Ba6PtAg (Amm2)

This crystal was derived from Ca6PtAg (Amm2; itself a constructed crystal) by replacing Ca by Ba.

Method
Our DFT code relaxed the cell in r2SCAN, with our DFT code's soft PAW datasets, plane waves to 500 eV, Gaussian smearing of 0.1 eV. A copy was also relaxed with the hybrid HSE06 (our DFT code), PBEsol (our DFT code) and the machine-learned potential PET-OMat-S.

Computing times, on virtual CPUs of a shared AMD EPYC server
Method | k-points | One run
r2SCAN (our DFT code) | 4×10×10 | 3.7 min on 2 CPUs
PBEsol (our DFT code) | 4×10×10 | 2.7 min on 1 CPU
r2SCAN+D3(BJ) (our DFT code) | 4×10×10 | 2.7 min on 2 CPUs
HSE06 (our DFT code) | 3×8×8 | 80 s on 12 CPUs
PET-OMat-S | n/a | under 1 s on 1 CPU
One run is the wall time to compute the 8-atom cell from scratch, at fixed geometry with those k-points, plus any analysis of its bands, orbitals and charges, which differs between methods.

A machine-learned potential finds that this structure, once disturbed, distorts and gains at least 7 meV per atom. HSE06 tends to make a metal's bands too wide and its moments too large, so a GGA is often nearer to measurement. The density of states is a broadened average over interpolated bands, and can be 20% or more from the value at the Fermi level itself.

Structure
data_Ba6PtAg
_symmetry_space_group_name_H-M 'Amm2'
_symmetry_Int_Tables_number 38
_cell_length_a 11.456
_cell_length_b 4.435
_cell_length_c 15.06
_cell_angle_alpha 90
_cell_angle_beta 90
_cell_angle_gamma 90
loop_
_atom_site_label
_atom_site_fract_x
_atom_site_fract_y
_atom_site_fract_z
Ba1 0 0 0.9791
Ba2 0.5 0 0.1676
Ba3 0.1663 0 0.7298
Ba4 0.3173 0 0.4389
Ag1 0.5 0 0.8343
Pt1 0 0 0.3347

Properties
Property | r2SCAN | HSE06 | PBEsol | PET-OMat-S
Formation energy (eV/atom) | −0.302 | −0.301 | −0.274 | −0.285
Volume per atom (Å³) | 47.83 | 49.30 | 43.46 | 47.58
Density of states at E_F (states/eV per atom) | 1.03 | 0.86 | 1.05 | n/a
Highest phonon at Γ (cm⁻¹) | 94 | 92 | 97 | 90

It has no band gap in r2SCAN. It has none in HSE06 either. Local-orbital LDA in the program SIESTA disagrees on the volume per atom, giving 39.15 Å³.

Stability
At 0 K, r2SCAN finds it unstable, with imaginary vibration at the zone centre (down to 27i cm⁻¹).